Relaxed structures from a DFT study of one Ne atom in borophosphosilicate glass with three B and two P to 14 Si (modelled as Si28B6P4O75)

They can include metastable forms, forms that only their symmetry keeps from distorting, and reference structures, such as a clean host or a free molecule. Many lattices were held, and may come from another functional. Learned potentials proposed many of the starting structures, and made any amorphous part.

A cell of the film with one added Ne (6 B, 1 Ne, 75 O, 4 P and 28 Si atoms), relaxed in r2SCAN+rVV10:
114
Lattice="11.5217 0.0742 -0.0318 0.0749 11.6752 -0.374 -0.0308 -0.3733 11.58" pbc="T T T"
O 1.958 3.332 0.23
O 4.16 7.698 0.312
Si 8.454 8.126 0.277
O 3.732 10.434 0.347
O 6.282 11.083 0.276
Si 7.14 0.721 0.411
Si 3.536 3.657 0.397
O 1.804 6.671 0.393
Si 0.254 0.75 0.492
Ne 6.516 4.763 0.513
O 9.129 9.563 0.506
O 3.81 5.244 0.581
P 3.297 6.683 0.884
O 11.111 11.296 0.852
O 8.582 0.468 1.086
O 9.441 5.122 1.111
O 6.441 1.971 1.188
Si 5.013 10.785 1.243
Si 9.576 10.923 1.229
B 1.105 3.184 1.299
O 0.339 2.068 1.428
O 8.231 7.407 1.717
O 4.045 2.972 1.763
Si 5.223 1.999 2.257
O 1.086 4.146 2.268
Si 8.808 6.003 2.314
O 4.637 0.504 2.424
O 5.415 9.701 2.383
O 3.123 6.745 2.45
O 9.455 10.766 2.829
O 7.555 5.246 3.006
O 10.016 6.294 3.342
O 5.272 5.585 3.429
O 5.702 2.558 3.708
B 6.573 5.901 3.705
Si 3.755 5.972 3.748
B 5.308 9.816 3.747
Si 1.443 4.017 3.841
O 2.902 4.659 4.089
O 11.351 0.502 4.182
O 1.551 2.454 4.214
Si 10.289 11.087 4.172
O 4.174 10.366 4.281
O 6.901 6.887 4.571
O 6.313 9.413 4.567
O 0.344 4.814 4.707
O 10.985 9.737 4.749
Si 10.553 5.832 4.788
O 3.582 6.991 5.032
Si 0.953 1.218 5.054
O 6.918 0.997 5.167
P 5.748 2.055 5.188
O 4.447 1.217 5.346
Si 7.158 8.271 5.323
O 8.724 8.61 5.264
Si 3.726 11.51 5.312
O 2.101 0.172 5.459
O 9.372 5.001 5.498
O 10.946 7.183 5.595
O 9.238 -0.018 5.702
Si 10.268 8.645 5.712
Si 8.173 1.06 6.248
O 8.806 2.533 6.218
O 5.921 3.093 6.187
O 0.251 1.819 6.374
O 5.272 5.758 6.506
P 4.113 6.64 6.479
Si 9.182 4.005 6.759
O 3.974 11.069 6.837
O 6.795 8.236 6.907
O 4.406 8.041 7.109
O 2.871 6.067 7.25
O 10.413 9.118 7.246
O 1.744 3.712 7.428
Si 0.368 2.906 7.544
O 10.643 3.984 7.495
O 7.583 0.568 7.653
O 8.093 4.661 7.726
B 5.707 8.067 7.699
Si 2.726 4.732 8.196
O 10.886 -0.128 8.524
O 4.109 3.998 8.475
Si 10.241 10.097 8.492
O 6.016 10.718 8.482
Si 4.516 -0.203 8.647
O 4.764 1.396 8.616
O 0.398 2.024 8.946
O 8.689 10.37 8.857
Si 7.394 -0.235 9.036
O 9.4 1.874 8.961
O 5.768 7.928 9.033
Si 4.957 2.867 9.248
Si 7.525 4.55 9.225
P 10.666 1.233 9.284
O 6.488 3.324 9.355
O 3.577 11.014 9.436
O 2.075 5.183 9.598
O 6.793 5.917 9.665
O 11.083 9.507 9.73
B 6.558 7.235 9.906
O 0.491 7.281 9.88
B 0.655 8.63 9.971
O 8.8 4.336 10.204
O 1.881 9.139 10.266
O 7.262 0.626 10.41
Si 1.026 5.926 10.558
O 4.332 2.73 10.742
Si 2.748 10.437 10.69
O 10.808 0.889 10.779
O 11.311 5.006 10.832
O 9.442 6.796 11.026
O 7.073 7.897 10.987
Si 9.734 5.202 11.167
O 1.672 -0.064 11.561

A cell of the film with one added Ne (6 B, 1 Ne, 75 O, 4 P and 28 Si atoms), relaxed in r2SCAN+rVV10:
114
Lattice="11.4951 -0.2187 0.25 -0.2227 11.9696 -0.2084 0.2532 -0.2089 11.893" pbc="T T T"
B 1.716 1.519 0.13
O 1.952 2.854 0.334
O 4.748 7.108 0.279
Ne 10.945 5.299 0.445
O 6.507 5.237 0.523
O 3.905 4.628 0.638
O 5.242 9.612 0.932
O 11.275 10.06 0.868
O 1.032 0.769 1.049
Si 5.042 5.715 1.034
O 4.562 1.403 1.113
O 8.588 3.716 1.195
Si 2.71 3.805 1.39
Si 0.612 11.316 1.564
O 2.032 10.709 2.034
O 1.714 4.823 2.117
B 4.423 2.036 2.338
O 6.372 11.602 2.299
Si 5.676 10.154 2.385
O 7.867 1.748 2.513
O 3.419 2.907 2.549
P 8.475 3.185 2.642
O 5.064 5.927 2.625
O 9.998 2.85 2.916
O 6.753 9.17 3.111
O 11.172 11.232 3.116
Si 6.688 0.987 3.34
O 5.319 1.822 3.332
O 4.357 10.369 3.265
Si 2.788 10.642 3.473
O 8.636 10.562 3.536
O 7.779 4.028 3.599
Si 1.466 5.416 3.59
O 1.936 6.961 3.603
B 7.975 9.361 3.714
O 0.573 2.388 3.904
O 11.379 5.173 4.131
Si 9.943 11.321 4.118
Si 5.154 6.322 4.186
P 10.63 2.289 4.277
O 2.772 0.108 4.4
O 4.299 7.686 4.446
O 2.236 9.416 4.369
O 9.836 0.96 4.542
O 8.538 8.381 4.48
O 6.658 6.571 4.643
Si 2.705 7.903 4.662
O 2.234 4.628 4.775
O 7.079 0.819 4.916
O 4.551 5.136 5.093
O 9.139 5.868 5.164
O 10.056 3.285 5.346
Si 8.048 7.034 5.262
Si 10.397 4.92 5.371
B 3.402 4.522 5.484
O 10.28 10.69 5.56
B 2.736 0.369 5.743
O 2.324 7.471 6.168
P 6.303 0.834 6.287
O 2.188 1.507 6.254
O 5.082 1.615 6.322
O 5.844 11.272 6.326
O 2.923 11.328 6.373
O 3.406 3.845 6.662
O 11.082 5.234 6.787
O 7.902 7.396 6.83
O 8.069 10.171 7.025
Si 9.598 10.727 7.022
O 7.388 1.26 7.325
Si 2.405 2.736 7.275
Si 6.513 10.318 7.464
O 0.958 3.423 7.562
O 5.615 8.995 7.588
O 9.814 0.321 7.689
B 2.604 11.365 7.692
Si 0.38 4.899 7.84
Si 2.168 7.361 7.768
O 10.467 9.792 7.995
O 1.313 11.119 8.069
O 1.576 5.924 8.181
O 1.121 8.5 8.224
Si 8.706 1.324 8.3
Si 7.764 6.837 8.329
O 9.15 2.851 8.384
O 8.4 5.364 8.386
O 3.61 7.546 8.473
Si 0.389 9.89 8.501
O 3.525 11.724 8.631
O 2.957 2.248 8.72
O 6.192 6.768 8.761
Si 5.115 7.991 8.779
O 6.433 11.02 8.899
Si 9.226 4.248 9.199
O 10.789 4.642 9.301
O 8.543 7.867 9.329
Si 3.48 1.101 9.712
O 8.39 0.803 9.806
O 0.064 10.036 10.089
Si 7.363 11.465 10.131
O 5.2 8.69 10.251
O 4.873 1.532 10.393
O 8.343 10.248 10.541
O 8.546 4.126 10.647
Si 8.542 8.647 10.748
O 2.392 0.727 10.864
O 0.894 7.963 11.352
O 6.638 -0.069 11.562
O 9.935 8.418 11.556
P 11.452 8.85 11.57
Si 5.766 1.289 11.706
O 7.355 8.037 11.651
Si 5.741 8.253 11.722
O 6.787 2.514 11.834
Si 7.697 3.817 11.957

A cell of the film with one added Ne (6 B, 1 Ne, 75 O, 4 P and 28 Si atoms), relaxed in r2SCAN+rVV10:
114
Lattice="11.4951 -0.2187 0.25 -0.2227 11.9696 -0.2084 0.2532 -0.2089 11.893" pbc="T T T"
B 1.712 1.516 0.129
O 1.956 2.85 0.332
O 4.751 7.109 0.276
O 6.507 5.236 0.524
O 3.904 4.629 0.633
O 5.24 9.614 0.928
O 11.279 10.057 0.864
Si 5.041 5.715 1.032
O 1.032 0.768 1.052
O 4.561 1.401 1.117
O 8.593 3.713 1.179
Si 2.71 3.805 1.387
Si 0.613 11.313 1.563
O 2.033 10.705 2.032
O 1.711 4.821 2.113
B 4.424 2.037 2.339
O 6.372 11.604 2.295
Si 5.676 10.156 2.38
O 7.866 1.752 2.507
O 3.422 2.912 2.548
P 8.477 3.188 2.63
O 5.06 5.925 2.623
O 9.999 2.851 2.908
O 6.754 9.171 3.105
O 11.173 11.227 3.115
Si 6.689 0.989 3.337
O 5.321 1.826 3.332
O 4.359 10.37 3.264
Si 2.789 10.641 3.471
O 8.636 10.563 3.531
O 7.781 4.038 3.581
Si 1.466 5.415 3.587
O 1.938 6.96 3.598
B 7.976 9.362 3.707
O 0.572 2.39 3.9
O 11.381 5.173 4.132
Si 9.942 11.321 4.114
Si 5.155 6.32 4.184
P 10.629 2.29 4.27
O 2.771 0.108 4.396
O 4.3 7.684 4.446
O 2.238 9.415 4.367
O 9.836 0.961 4.533
O 8.54 8.381 4.471
O 6.66 6.571 4.636
Si 2.706 7.902 4.658
O 2.237 4.628 4.771
O 7.081 0.819 4.912
O 4.554 5.135 5.094
O 9.14 5.869 5.163
O 10.051 3.285 5.339
Si 8.049 7.036 5.256
Si 10.396 4.919 5.369
B 3.404 4.523 5.483
O 10.276 10.694 5.558
B 2.734 0.37 5.738
O 2.188 1.509 6.249
O 2.32 7.467 6.163
P 6.303 0.836 6.282
O 5.084 1.622 6.316
O 5.841 11.276 6.322
O 2.924 11.33 6.369
O 3.405 3.846 6.662
O 11.08 5.229 6.787
O 7.901 7.405 6.823
O 8.066 10.177 7.023
Si 9.596 10.73 7.021
O 7.388 1.262 7.319
Si 2.406 2.735 7.274
Si 6.509 10.322 7.461
O 0.959 3.421 7.564
O 5.613 8.999 7.586
O 9.814 0.324 7.689
B 2.6 11.363 7.687
Si 0.379 4.897 7.841
Si 2.167 7.361 7.763
O 10.464 9.793 7.993
O 1.308 11.12 8.059
O 1.573 5.925 8.18
O 1.122 8.502 8.218
Si 8.704 1.329 8.296
Si 7.766 6.845 8.321
O 9.146 2.858 8.373
O 8.41 5.376 8.375
O 3.61 7.545 8.465
Si 0.387 9.89 8.496
O 3.518 11.716 8.63
O 2.961 2.244 8.716
Ne 5.924 3.654 8.792
O 6.194 6.77 8.753
Si 5.115 7.991 8.774
O 6.429 11.026 8.897
Si 9.223 4.253 9.192
O 10.788 4.638 9.302
O 8.542 7.876 9.322
Si 3.473 1.093 9.712
O 8.385 0.811 9.802
O 0.067 10.035 10.085
Si 7.362 11.471 10.127
O 5.197 8.689 10.247
O 4.863 1.518 10.399
O 8.345 10.255 10.534
O 8.535 4.131 10.635
Si 8.54 8.654 10.741
O 2.379 0.724 10.86
O 0.885 7.955 11.346
O 6.641 -0.068 11.562
O 7.354 8.044 11.644
O 9.932 8.424 11.552
P 11.451 8.848 11.566
Si 5.763 1.286 11.707
Si 5.739 8.255 11.718
O 6.78 2.515 11.829
Si 7.693 3.816 11.948

A cell of the film with one added Ne (6 B, 1 Ne, 75 O, 4 P and 28 Si atoms), relaxed in r2SCAN+rVV10:
114
Lattice="11.4951 -0.2187 0.25 -0.2227 11.9696 -0.2084 0.2532 -0.2089 11.893" pbc="T T T"
B 1.715 1.516 0.127
O 1.954 2.851 0.324
O 4.747 7.104 0.279
O 6.506 5.231 0.52
O 3.903 4.624 0.633
O 5.234 9.61 0.928
O 11.273 10.072 0.852
Si 5.041 5.709 1.031
O 1.036 0.772 1.054
O 4.556 1.396 1.11
O 8.591 3.714 1.189
Si 2.707 3.802 1.383
Si 0.608 11.315 1.56
O 2.024 10.698 2.031
O 1.707 4.816 2.111
B 4.42 2.033 2.333
O 6.366 11.6 2.293
Si 5.669 10.153 2.38
O 7.863 1.747 2.509
O 3.416 2.904 2.544
P 8.475 3.183 2.637
O 5.062 5.917 2.623
Ne 10.863 7.845 2.748
O 9.996 2.844 2.914
O 6.745 9.168 3.107
O 11.165 11.227 3.11
Si 6.684 0.984 3.335
O 5.316 1.821 3.327
O 4.351 10.367 3.262
Si 2.781 10.634 3.47
O 8.629 10.559 3.529
O 7.778 4.03 3.59
Si 1.465 5.404 3.587
O 1.938 6.949 3.601
B 7.965 9.361 3.713
O 0.567 2.384 3.908
O 11.38 5.162 4.132
Si 9.936 11.316 4.112
Si 5.153 6.314 4.184
P 10.624 2.284 4.277
O 2.761 0.1 4.396
O 4.299 7.679 4.443
O 2.232 9.406 4.364
O 9.83 0.956 4.539
O 8.523 8.386 4.487
O 6.657 6.563 4.639
Si 2.705 7.894 4.658
O 2.236 4.616 4.77
O 7.075 0.812 4.911
O 4.55 5.129 5.093
O 9.142 5.872 5.154
O 10.045 3.282 5.343
Si 8.043 7.032 5.261
Si 10.392 4.915 5.368
B 3.402 4.514 5.482
O 10.272 10.683 5.553
B 2.73 0.364 5.738
O 2.185 1.502 6.249
O 2.324 7.461 6.165
P 6.299 0.826 6.282
O 5.078 1.609 6.317
O 5.84 11.264 6.32
O 2.919 11.323 6.369
O 3.404 3.839 6.662
O 11.073 5.228 6.787
O 7.898 7.387 6.831
O 8.063 10.164 7.024
Si 9.592 10.718 7.016
O 7.385 1.252 7.318
Si 2.401 2.73 7.273
Si 6.506 10.311 7.46
O 0.954 3.418 7.558
O 5.61 8.987 7.586
O 9.811 0.312 7.685
B 2.597 11.361 7.688
Si 0.375 4.893 7.838
Si 2.166 7.354 7.764
O 10.464 9.78 7.984
O 1.305 11.119 8.06
O 1.568 5.92 8.179
O 1.125 8.499 8.217
Si 8.702 1.316 8.294
Si 7.761 6.829 8.329
O 9.148 2.843 8.376
O 8.395 5.356 8.383
O 3.607 7.535 8.47
Si 0.385 9.885 8.491
O 3.518 11.716 8.628
O 2.951 2.241 8.717
O 6.188 6.761 8.761
Si 5.112 7.983 8.778
O 6.424 11.017 8.894
Si 9.221 4.238 9.194
O 10.784 4.632 9.3
O 8.541 7.858 9.33
Si 3.475 1.094 9.71
O 8.384 0.798 9.8
O 0.056 10.03 10.078
Si 7.356 11.46 10.125
O 5.196 8.684 10.249
O 4.867 1.526 10.39
O 8.337 10.243 10.531
O 8.539 4.114 10.64
Si 8.537 8.644 10.745
O 2.387 0.719 10.863
O 0.886 7.963 11.351
O 6.633 -0.074 11.557
O 9.929 8.42 11.557
P 11.447 8.851 11.564
Si 5.761 1.283 11.703
O 7.351 8.037 11.651
Si 5.737 8.25 11.72
O 6.782 2.507 11.836
Si 7.694 3.809 11.954

A cell of the film with one added Ne (6 B, 1 Ne, 75 O, 4 P and 28 Si atoms), relaxed in r2SCAN+rVV10:
114
Lattice="11.4951 -0.2187 0.25 -0.2227 11.9696 -0.2084 0.2532 -0.2089 11.893" pbc="T T T"
B 1.718 1.516 0.132
O 1.956 2.851 0.333
O 4.747 7.107 0.278
O 6.506 5.238 0.529
O 3.904 4.627 0.65
O 5.241 9.612 0.932
O 11.279 10.057 0.869
Si 5.041 5.716 1.039
O 1.033 0.768 1.053
O 4.559 1.404 1.113
O 8.594 3.717 1.19
Si 2.707 3.802 1.394
Si 0.613 11.314 1.566
O 2.033 10.706 2.034
O 1.706 4.817 2.119
B 4.421 2.035 2.339
O 6.372 11.603 2.297
Si 5.676 10.154 2.384
O 7.867 1.75 2.509
O 3.415 2.903 2.554
P 8.477 3.186 2.638
O 5.065 5.932 2.629
O 9.998 2.85 2.916
O 6.754 9.17 3.11
O 11.173 11.229 3.118
Si 6.689 0.988 3.338
O 5.32 1.823 3.331
O 4.358 10.368 3.266
Si 2.789 10.639 3.473
O 8.636 10.562 3.536
O 7.779 4.031 3.592
Si 1.465 5.413 3.592
O 1.939 6.957 3.602
B 7.976 9.36 3.712
O 0.572 2.389 3.905
O 11.379 5.174 4.137
Si 9.943 11.32 4.119
Si 5.154 6.322 4.192
P 10.629 2.289 4.278
O 2.772 0.106 4.4
O 2.236 9.414 4.369
O 9.836 0.96 4.54
O 4.299 7.686 4.453
O 8.54 8.379 4.476
O 6.658 6.571 4.649
Si 2.704 7.901 4.663
O 2.234 4.626 4.777
O 7.081 0.822 4.914
O 4.55 5.135 5.096
O 9.138 5.866 5.166
O 10.053 3.284 5.347
Si 8.049 7.035 5.262
Si 10.395 4.918 5.375
B 3.402 4.52 5.487
O 10.279 10.691 5.561
B 2.734 0.369 5.742
O 2.184 1.506 6.25
O 2.318 7.468 6.168
P 6.304 0.837 6.284
O 5.083 1.619 6.319
O 5.846 11.275 6.323
O 2.926 11.33 6.374
O 3.404 3.841 6.665
O 11.078 5.232 6.792
O 7.907 7.402 6.829
O 8.069 10.174 7.026
Si 9.598 10.729 7.023
O 7.388 1.263 7.322
Si 2.4 2.732 7.274
Si 6.512 10.321 7.462
O 0.955 3.422 7.564
O 5.613 8.999 7.586
O 9.814 0.324 7.69
B 2.606 11.364 7.693
Si 0.379 4.898 7.844
Si 2.167 7.36 7.768
O 10.467 9.795 7.997
O 1.314 11.118 8.068
O 1.575 5.923 8.184
O 1.121 8.499 8.225
Si 8.705 1.327 8.299
Si 7.769 6.844 8.328
O 9.149 2.855 8.382
O 8.402 5.37 8.384
O 3.611 7.546 8.469
Si 0.39 9.89 8.502
O 3.526 11.717 8.634
O 2.948 2.236 8.717
O 6.196 6.776 8.758
Si 5.115 7.994 8.777
O 6.432 11.024 8.898
Si 9.224 4.251 9.199
O 10.788 4.642 9.306
O 8.547 7.873 9.328
Ne 4.327 4.695 9.588
Si 3.478 1.096 9.713
O 8.388 0.808 9.806
O 0.066 10.035 10.091
Si 7.361 11.469 10.13
O 5.196 8.691 10.251
O 4.868 1.537 10.393
O 8.34 10.253 10.541
O 8.538 4.13 10.643
Si 8.539 8.652 10.747
O 2.392 0.721 10.867
O 0.884 7.955 11.351
O 6.634 -0.066 11.559
O 7.352 8.038 11.648
O 9.931 8.425 11.559
P 11.45 8.848 11.571
Si 5.762 1.292 11.705
Si 5.738 8.252 11.721
O 6.784 2.516 11.835
Si 7.696 3.818 11.957

A cell of the film with one added Ne (6 B, 1 Ne, 75 O, 4 P and 28 Si atoms), relaxed in r2SCAN+rVV10:
114
Lattice="11.4951 -0.2187 0.25 -0.2227 11.9696 -0.2084 0.2532 -0.2089 11.893" pbc="T T T"
B 1.715 1.54 0.133
O 1.953 2.873 0.34
O 4.755 7.128 0.273
O 6.506 5.251 0.528
O 3.902 4.652 0.638
O 5.243 9.632 0.933
O 11.285 10.073 0.868
Si 5.042 5.736 1.033
O 1.033 0.787 1.052
O 4.561 1.427 1.112
O 8.599 3.726 1.177
Si 2.71 3.828 1.393
Si 0.618 11.332 1.564
Ne 8.657 6.671 2.042
O 2.04 10.729 2.032
O 1.712 4.845 2.119
B 4.429 2.062 2.336
O 6.376 11.625 2.292
Si 5.681 10.176 2.383
O 7.878 1.767 2.509
O 3.426 2.934 2.552
P 8.484 3.206 2.629
O 5.063 5.953 2.623
O 10.007 2.874 2.908
O 6.76 9.193 3.109
O 11.181 11.245 3.119
Si 6.696 1.009 3.334
O 5.331 1.851 3.325
O 4.365 10.393 3.267
O 8.642 10.586 3.532
Si 2.796 10.667 3.471
O 7.785 4.055 3.578
Si 1.466 5.442 3.591
O 1.937 6.988 3.602
B 7.98 9.386 3.714
O 0.579 2.417 3.901
O 11.38 5.203 4.132
Si 9.949 11.342 4.117
Si 5.155 6.347 4.184
P 10.636 2.314 4.271
O 2.779 0.136 4.393
O 4.301 7.711 4.447
O 2.242 9.444 4.37
O 9.845 0.984 4.533
O 8.54 8.412 4.487
O 6.66 6.596 4.635
Si 2.707 7.929 4.662
O 2.235 4.657 4.777
O 7.085 0.838 4.911
O 4.553 5.161 5.092
O 9.137 5.891 5.163
O 10.055 3.309 5.339
Si 8.047 7.06 5.259
Si 10.395 4.944 5.369
B 3.404 4.549 5.485
O 10.279 10.715 5.561
B 2.739 0.403 5.735
O 2.188 1.541 6.241
O 2.324 7.497 6.168
P 6.303 0.856 6.279
O 5.083 1.641 6.307
O 5.84 11.296 6.321
O 2.927 11.364 6.37
O 3.408 3.874 6.665
O 11.079 5.256 6.786
O 7.896 7.421 6.827
O 8.065 10.198 7.024
Si 9.594 10.751 7.022
O 7.385 1.284 7.32
Si 2.405 2.763 7.272
Si 6.508 10.343 7.46
O 0.959 3.45 7.564
O 5.613 9.018 7.586
O 9.812 0.346 7.687
B 2.598 11.393 7.686
Si 0.378 4.926 7.84
Si 2.165 7.391 7.767
O 10.46 9.817 8
O 1.302 11.152 8.049
O 1.569 5.955 8.181
O 1.121 8.533 8.219
Si 8.701 1.348 8.296
Si 7.759 6.859 8.324
O 9.147 2.875 8.379
O 8.396 5.387 8.374
O 3.606 7.574 8.475
Si 0.387 9.922 8.497
O 3.514 11.737 8.634
O 2.956 2.264 8.713
O 6.186 6.789 8.756
Si 5.113 8.015 8.778
O 6.425 11.048 8.895
Si 9.221 4.273 9.192
O 10.784 4.667 9.3
O 8.539 7.887 9.325
Si 3.473 1.119 9.711
O 8.384 0.828 9.802
O 0.077 10.072 10.089
Si 7.358 11.489 10.125
O 5.205 8.714 10.25
O 4.866 1.55 10.392
O 8.34 10.272 10.53
O 8.536 4.156 10.637
Si 8.542 8.672 10.741
O 2.383 0.752 10.862
O 0.894 7.983 11.332
O 9.94 8.449 11.541
O 6.635 -0.049 11.559
P 11.459 8.875 11.56
Si 5.763 1.309 11.702
O 7.36 8.063 11.651
Si 5.745 8.275 11.72
O 6.785 2.533 11.824
Si 7.696 3.835 11.951

A cell of the film with one added Ne (6 B, 1 Ne, 75 O, 4 P and 28 Si atoms), relaxed in r2SCAN+rVV10:
114
Lattice="11.4951 -0.2187 0.25 -0.2227 11.9696 -0.2084 0.2532 -0.2089 11.893" pbc="T T T"
B 1.713 1.49 0.147
O 1.945 2.826 0.35
O 4.746 7.082 0.295
O 6.501 5.206 0.537
Ne 9.6 0.492 0.641
O 3.897 4.602 0.646
O 5.24 9.587 0.947
O 11.29 10.023 0.878
Si 5.036 5.686 1.046
O 1.042 0.737 1.072
O 4.558 1.374 1.128
O 8.589 3.685 1.193
Si 2.704 3.781 1.402
Si 0.618 11.28 1.579
O 2.038 10.672 2.049
O 1.709 4.8 2.13
O 6.378 11.577 2.311
B 4.414 2.006 2.353
Si 5.677 10.13 2.398
O 7.843 1.742 2.532
O 3.416 2.884 2.56
P 8.47 3.17 2.647
O 5.056 5.892 2.637
O 9.989 2.818 2.921
O 6.752 9.141 3.123
O 11.175 11.194 3.128
O 4.362 10.349 3.283
Si 6.677 0.96 3.356
O 5.3 1.781 3.353
O 8.637 10.529 3.541
Si 2.791 10.615 3.49
O 7.786 4.033 3.594
Si 1.459 5.39 3.604
O 1.924 6.937 3.62
B 7.975 9.329 3.721
O 0.567 2.363 3.907
O 11.373 5.142 4.144
Si 9.942 11.288 4.126
Si 5.151 6.291 4.197
P 10.624 2.259 4.281
O 2.767 0.084 4.409
O 2.241 9.392 4.389
O 9.834 0.928 4.543
O 4.295 7.655 4.454
O 8.537 8.35 4.489
O 6.655 6.544 4.65
Si 2.702 7.875 4.676
O 2.231 4.604 4.788
O 7.074 0.794 4.931
O 4.549 5.107 5.107
O 9.135 5.84 5.183
Si 8.043 7.006 5.273
O 10.046 3.252 5.351
Si 10.39 4.887 5.383
B 3.398 4.498 5.499
O 10.27 10.66 5.571
B 2.728 0.351 5.751
O 2.325 7.442 6.184
P 6.295 0.808 6.3
O 2.181 1.491 6.256
O 5.076 1.594 6.335
O 5.832 11.247 6.336
O 2.917 11.314 6.386
O 3.4 3.825 6.68
O 11.076 5.198 6.799
O 7.891 7.372 6.84
O 8.057 10.148 7.038
Si 9.588 10.699 7.032
O 7.38 1.233 7.337
Si 2.401 2.711 7.288
Si 6.5 10.294 7.475
O 0.955 3.398 7.586
O 5.606 8.968 7.602
O 9.808 0.294 7.697
B 2.589 11.343 7.702
Si 2.162 7.339 7.783
Si 0.373 4.873 7.857
O 10.454 9.763 8.009
O 1.293 11.105 8.066
O 1.562 5.906 8.197
O 1.121 8.486 8.23
Si 8.7 1.296 8.309
Si 7.756 6.807 8.337
O 9.146 2.823 8.391
O 8.39 5.333 8.385
O 3.602 7.519 8.492
Si 0.38 9.871 8.508
O 2.956 2.212 8.727
O 3.507 11.683 8.65
O 6.184 6.74 8.772
Si 5.109 7.964 8.794
O 6.415 11.002 8.908
Si 9.216 4.221 9.204
O 10.778 4.617 9.314
O 8.54 7.829 9.342
Si 3.471 1.066 9.726
O 8.383 0.774 9.814
O 0.063 10.017 10.099
Si 7.352 11.438 10.137
O 5.199 8.663 10.265
O 4.865 1.495 10.406
O 8.329 10.215 10.534
O 8.529 4.101 10.648
Si 8.535 8.618 10.755
O 2.381 0.701 10.877
O 0.88 7.925 11.341
O 6.636 -0.098 11.575
O 9.929 8.404 11.567
P 11.45 8.822 11.574
Si 5.76 1.258 11.719
O 7.353 8.01 11.665
Si 5.739 8.227 11.737
O 6.779 2.485 11.841
Si 7.689 3.787 11.963

A cell of the film with one added Ne (6 B, 1 Ne, 75 O, 4 P and 28 Si atoms), relaxed in r2SCAN+rVV10:
114
Lattice="11.787 -0.1262 0.1582 -0.1263 11.8653 0.0899 0.1592 0.0905 11.5547" pbc="T T T"
Si 10.937 9.622 0.249
Si 3.951 11.697 0.226
O 9.708 10.627 0.498
O 4.928 1.128 0.578
Si 5.162 2.704 0.554
Ne 10.727 5.58 0.681
O 8.36 0.907 0.802
O 1.607 3.456 0.928
O 8.479 3.255 1.194
Si 5.638 7.271 1.325
O 3.847 10.697 1.484
B 8.635 1.95 1.632
O 4.612 8.463 1.607
O 11.267 8.809 1.59
O 4.991 5.855 1.834
O 0.046 0.179 1.867
O 5.406 3.405 2.025
O 7.061 7.584 1.99
B 4.174 9.605 2.216
P 2.237 3.164 2.341
O 2.963 1.913 2.454
O 3.168 4.447 2.585
P 4.758 4.63 2.771
B 8.127 7.345 2.794
O 8.982 1.757 2.92
B 11.51 8.796 2.908
O 8.57 6.078 2.992
O 1.064 3.36 3.326
O 0.1 7.753 3.318
O 8.768 8.403 3.412
O 8.334 11.026 3.546
P 11.677 11.471 3.5
O 4.014 9.642 3.584
O 10.465 4.371 3.669
O 11.423 9.928 3.722
Si 9.095 0.554 3.986
O 5.176 4.79 4.147
O 1.198 11.852 4.141
Si 9.337 5.401 4.243
O 6.489 9.216 4.219
Si 8.052 9.594 4.248
O 10.685 0.274 4.297
Si 0.07 4.221 4.287
O 0.771 5.63 4.696
Si 5.036 9.526 4.83
Si 11.734 6.916 4.92
O 10.175 6.496 5.123
O 8.255 4.664 5.167
O 8.363 1.042 5.308
Si 1.767 0.05 5.624
O 3.254 0.664 5.719
O 11.502 3.211 5.746
O 5.142 10.893 5.659
O 8.562 9.726 5.781
O 0.44 8.032 5.911
O 4.619 8.372 5.871
O 5.829 1.475 6.128
Si 4.711 0.328 6.338
O 1.546 10.427 6.327
O 0.74 1.035 6.357
Si 7.404 1.444 6.537
Si 7.785 4.445 6.696
Si 0.428 2.551 6.801
O 6.283 5 6.912
Si 1.184 8.991 6.974
B 8.535 9.09 6.996
O 7.843 2.886 7.067
O 1.818 3.31 7.118
O 8.544 7.734 7.064
O 2.532 8.249 7.43
Si 4.136 8.19 7.405
O 7.616 0.335 7.686
O 8.794 5.225 7.68
O 4.561 0.047 7.924
O 4.623 6.772 7.94
O 4.035 4.221 8.107
Si 5.235 5.297 8.086
O 8.507 9.799 8.158
O 10.23 -0.012 8.297
O 11.3 2.364 8.292
Si 8.963 6.708 8.26
O 0.206 9.148 8.253
Si 2.454 4.071 8.368
O 4.733 9.335 8.395
O 1.742 5.529 8.591
Si 8.573 11.35 8.608
O 10.492 6.892 8.72
Si 4.181 10.704 9.061
O 0.889 0.573 9.225
Si 11.17 1.001 9.165
O 2.578 10.558 9.298
O 5.988 5.239 9.521
O 7.985 6.97 9.529
Si 11.465 7.921 9.487
O 2.187 3.254 9.768
B 1.66 6.136 9.822
O 0.927 7.258 9.999
O 8.917 3.47 10.178
O 8.22 11.499 10.181
Si 1.625 11.463 10.261
Si 6.912 6.194 10.429
O 4.839 11.053 10.506
O 10.492 1.104 10.629
O 10.64 8.652 10.661
O 2.327 5.582 10.907
Si 2.607 3.997 11.145
O 0.66 10.517 11.111
O 2.763 0.387 11.176
Si 9.338 0.149 11.266
O 6.688 2.979 11.254
P 8.064 3.726 11.324
O 6.016 7.222 11.286
O 4.156 3.665 11.425
O 7.667 5.232 11.54
